Relaxed structures from a DFT study of gaseous Sn(NMe2)3; name: tris(dimethylamido)tin

They can include metastable forms and fragments. An ion may have rearranged or come apart. Learned potentials proposed many of the starting structures.

The neutral form of Sn(NMe2)3 (6 C, 18 H, 3 N and 1 Sn atoms, doublet), relaxed in ωB97X-D3(BJ):
28
pbc="F F F"
Sn 0.729 -0.372 0.184
C -0.34 -0.444 2.998
N -0.726 -0.559 1.606
C -1.811 -1.496 1.397
H 0.494 0.268 3.112
H -0.026 -1.408 3.45
H -1.187 -0.061 3.6
H -2.709 -1.165 1.953
H -1.577 -2.526 1.741
H -2.071 -1.537 0.329
C -0.166 -2.47 -1.783
N -0.186 -1.046 -1.513
C -0.136 -0.243 -2.719
H -1.056 -2.762 -2.373
H -0.193 -3.043 -0.841
H 0.727 -2.799 -2.352
H 0.768 -0.43 -3.335
H -1.014 -0.465 -3.357
H -0.168 0.825 -2.46
C 0.366 2.546 0.926
N 0.83 1.647 -0.112
C 1.96 2.174 -0.851
H 1.145 2.787 1.68
H 0.041 3.504 0.478
H -0.497 2.105 1.446
H 2.29 1.456 -1.62
H 2.836 2.408 -0.211
H 1.676 3.108 -1.372

The cation of Sn(NMe2)3 (6 C, 18 H, 3 N and 1 Sn atoms, charge +1, singlet), relaxed in ωB97X-D3(BJ):
28
pbc="F F F"
Sn 0 0.001 0
C -0.388 -0.406 2.931
N -0.796 -0.783 1.579
C -1.855 -1.786 1.506
H 0.457 0.297 2.908
H -0.066 -1.299 3.493
H -1.223 0.066 3.477
H -2.746 -1.44 2.057
H -1.523 -2.741 1.948
H -2.155 -1.97 0.465
C -0.226 -2.399 -1.758
N -0.055 -0.95 -1.684
C 0.058 -0.27 -2.971
H -1.17 -2.659 -2.268
H -0.235 -2.849 -0.755
H 0.609 -2.851 -2.321
H 0.959 -0.603 -3.514
H -0.825 -0.488 -3.596
H 0.113 0.82 -2.84
C 0.537 2.702 1.147
N 0.861 1.73 0.106
C 1.874 2.16 -0.854
H 1.418 2.907 1.78
H 0.207 3.651 0.692
H -0.276 2.337 1.79
H 2.116 1.354 -1.562
H 2.804 2.434 -0.328
H 1.527 3.037 -1.427

The anion of Sn(NMe2)3 (6 C, 18 H, 3 N and 1 Sn atoms, charge -1, singlet), relaxed in ωB97X-D3(BJ):
28
pbc="F F F"
Sn 1.314 -0.399 -0.091
C -1.355 -0.827 1.516
N 0.053 -1.107 1.46
C 0.613 -1.328 2.761
H -1.744 -0.653 0.501
H -1.602 0.072 2.132
H -1.931 -1.675 1.959
H 0.16 -2.209 3.276
H 0.48 -0.464 3.459
H 1.699 -1.519 2.686
C -0.538 -2.26 -1.641
N -0.173 -0.87 -1.539
C -0.006 -0.272 -2.838
H -1.52 -2.39 -2.151
H -0.622 -2.704 -0.635
H 0.195 -2.877 -2.219
H 0.754 -0.787 -3.478
H -0.956 -0.282 -3.42
H 0.31 0.779 -2.732
C -0.562 2.11 -0.23
N 0.802 1.658 -0.214
C 1.677 2.612 0.406
H -0.971 2.318 0.789
H -0.679 3.056 -0.811
H -1.205 1.348 -0.696
H 2.712 2.226 0.432
H 1.395 2.862 1.46
H 1.701 3.583 -0.142
